Crystal record: La2SH4 (R-3m)

La2SH4 was modelled from Ac2SH4 (R-3m; itself a constructed crystal) by replacing Ac by La.

How was it computed?
r2SCAN: meta-GGA DFT (our DFT code), gave the structure
HSE06: hybrid DFT (VASP), at the r2SCAN geometry
PBEsol: plane-wave DFT (our DFT code), relaxed for itself
PET-OMat-S+D3(BJ): machine-learned potential, relaxed for itself

Computing times, on virtual CPUs of a shared AMD EPYC server
Method | k-points | One run
r2SCAN (our DFT code) | 7×7×7 | 24 s on 1 CPU
PBEsol (our DFT code) | 7×7×7 | 23 s on 1 CPU
r2SCAN+SOC (our DFT code) | 7×7×7 | 46 s on 1 CPU
TM (VASP) | 7×7×7 | not given
DSH (VASP) | 4×4×4 | not given
HSE06 (VASP) | 4×4×4 | not given
PET-OMat-S+D3(BJ) | n/a | under 1 s on 1 CPU
One run is the wall time to compute the 7-atom cell from scratch, at fixed geometry with those k-points, plus any analysis of its bands, orbitals and charges, which differs between methods. One run of DSH (VASP) leaves out the run for its permittivity. Semilocal runs correct the energies, forces and stresses of HSE06 (VASP) for a coarse k-mesh, and a single run's time leaves them out.

The formation energy's elemental references include the S8 molecule. The HSE06 k-mesh is coarse, which can put its gap about 0.05 eV off.

What does the calculation predict?
Property | r2SCAN | HSE06 | PBEsol | PET-OMat-S+D3(BJ)
Band gap (eV) | 2.42 | 2.82 | 1.78 | n/a
Formation energy (eV/atom) | −1.211 | n/a | −1.092 | −1.139
Volume per atom (Å³) | 14.71 | n/a | 14.08 | 14.16
Mean static permittivity | 14.2 | n/a | 14.1 | n/a
Bulk modulus (GPa) | n/a | n/a | 79 | 75
Harmonic-mean electron mass (m_e) | n/a | 0.578 | 0.657 | n/a
Harmonic-mean hole mass (m_e) | 0.37 | 0.30 | 0.31 | n/a

In r2SCAN the gap is direct; the valence edge is mainly H s and La f; the conduction edge is mainly La d and La f.

What is known of its stability?
At 0 K, r2SCAN finds no imaginary vibration at the zone centre.

Where are the atoms?
data_La2SH4
_symmetry_space_group_name_H-M 'R-3m'
_symmetry_Int_Tables_number 166
_cell_length_a 4.016
_cell_length_b 4.016
_cell_length_c 22.109
_cell_angle_alpha 90
_cell_angle_beta 90
_cell_angle_gamma 120
loop_
_atom_site_label
_atom_site_fract_x
_atom_site_fract_y
_atom_site_fract_z
H1 0 0 0.1359
H2 0 0 0.4311
S1 0 0 0
La1 0 0 0.2457